Relaxed structures: Fm-3m TiN(100) on Pm-3m YPt3(100)

2 cells of TiN(100) on 1 of YPt3(100), with [010] along [010]; the film is strained by −3.4% and −3.4% in the plane and +1.3% along its normal. The learned potential PET-MAD placed the film on the substrate, for up to three pairs of terminations. DFT then relaxed up to 6 Å on each side of the interface, with the rest of the substrate held and the rest of the film rigid, and the same atoms of each slab alone.

The interface (12 N, 9 Pt, 12 Ti and 3 Y atoms), relaxed in r2SCAN+rVV10:
36
Lattice="4.0882 0 0 0 4.0882 0 0 0 38.4" pbc="T T F"
Y 4.087 0.001 7.508
Pt 2.041 2.045 7.815
Pt 2.043 0.003 9.698
Pt 0 2.045 9.7
Y 0 0 11.759
Pt 2.045 2.046 11.783
Pt 2.044 0.001 13.806
Pt 0 2.045 13.806
Y 0 0.001 15.841
Pt 2.044 2.045 15.836
Pt 2.044 0.001 17.934
Pt 0 2.045 17.934
Ti 2.044 2.045 19.887
Ti 0 0.001 19.983
N 2.044 0.001 20.188
N 0 2.045 20.188
N 0 0.001 22.176
N 2.044 2.045 22.18
Ti 2.044 0.001 22.288
Ti 0 2.045 22.288
Ti 0 0 24.367
N 2.044 0.001 24.443
N 0 2.045 24.443
Ti 2.044 2.044 24.371
N 0.001 0.001 26.555
Ti 2.045 0.001 26.585
Ti 0 2.046 26.585
N 2.045 2.045 26.555
Ti 2.042 2.043 28.687
N 4.087 2.043 28.708
N 2.043 4.087 28.708
Ti 4.086 4.087 28.687
Ti 0 2.043 30.722
Ti 2.044 4.087 30.722
N 0 0.001 30.944
N 2.044 2.045 30.944

The slab of Pm-3m YPt3(100) alone (9 Pt and 3 Y atoms), relaxed in r2SCAN+rVV10:
12
Lattice="4.0882 0 0 0 4.0882 0 0 0 24" pbc="T T F"
Y 4.087 0.001 6.854
Pt 2.041 2.045 7.162
Pt 2.043 0.003 9.045
Pt 0 2.045 9.047
Y 0 0 11.106
Pt 2.045 2.046 11.129
Pt 2.045 0.002 13.152
Pt 0.001 2.045 13.152
Y 0.001 0.001 15.216
Pt 2.045 2.045 15.172
Pt 2.045 0.001 17.119
Pt 0.001 2.045 17.119

The strained slab of Fm-3m TiN(100) alone (12 N and 12 Ti atoms), relaxed in r2SCAN+rVV10:
24
Lattice="4.0882 0 0 0 4.0882 0 0 0 24" pbc="T T F"
N 2.047 0.003 6.574
N 0.003 2.047 6.574
Ti 0.003 0.004 6.756
Ti 2.047 2.048 6.756
N 0.003 0.004 8.74
N 2.047 2.048 8.74
Ti 2.047 0.004 8.845
Ti 0.003 2.048 8.845
Ti 0.003 0.003 10.883
Ti 2.047 2.047 10.883
N 2.047 0.004 10.971
N 0.003 2.048 10.971
N 0.004 0.003 13.057
Ti 2.047 0.004 13.087
Ti 0.003 2.048 13.087
N 2.048 2.047 13.057
Ti 0 0.001 15.189
N 2.046 0.001 15.21
N 0.002 2.045 15.21
Ti 2.044 2.045 15.189
Ti 2.046 0.002 17.224
Ti 0.002 2.046 17.224
N 0.003 0.003 17.446
N 2.047 2.047 17.446

The interface (12 N, 9 Pt, 12 Ti and 3 Y atoms), relaxed in r2SCAN+rVV10:
36
Lattice="4.0882 0 0 0 4.0882 0 0 0 38.4" pbc="T T F"
Pt 4.086 2.045 7.564
Pt 2.044 4.087 7.564
Y 0.001 0 9.515
Pt 2.043 2.044 9.536
Pt 4.088 2.044 11.566
Pt 2.043 4.086 11.566
Pt 2.044 2.043 13.609
Y 4.088 4.088 13.571
Pt 2.044 0 15.651
Pt 0 2.044 15.651
Y 0 0.001 17.548
Pt 2.044 2.045 17.823
N 0 0.001 19.955
N 2.044 2.046 20.001
Ti 2.044 0.001 20.068
Ti 0 2.046 20.067
Ti 4.088 0.002 22.105
N 2.044 0.001 22.156
N 0 2.046 22.156
Ti 2.044 2.045 22.276
N 0.001 0.002 24.338
Ti 2.045 0.002 24.325
Ti 0 2.046 24.325
N 2.044 2.046 24.365
Ti 0 0.002 26.512
N 2.045 0.001 26.481
N 0.001 2.046 26.481
Ti 2.045 2.046 26.512
Ti 2.042 0 28.613
N 4.087 0 28.634
N 2.043 2.044 28.634
Ti 4.086 2.044 28.613
Ti 0 0 30.648
Ti 2.044 2.044 30.648
N 2.044 0.002 30.87
N 0 2.046 30.87

The slab of Pm-3m YPt3(100) alone (9 Pt and 3 Y atoms), relaxed in r2SCAN+rVV10:
12
Lattice="4.0882 0 0 0 4.0882 0 0 0 24" pbc="T T F"
Pt 4.086 2.045 6.857
Pt 2.044 4.087 6.857
Y 0.001 0 8.808
Pt 2.043 2.044 8.829
Pt 4.088 2.044 10.86
Pt 2.043 4.086 10.859
Pt 2.044 2.042 12.91
Y 4.088 4.087 12.89
Pt 0 2.043 14.936
Pt 2.044 4.087 14.936
Pt 2.044 2.043 16.817
Y 4.088 4.087 17.062
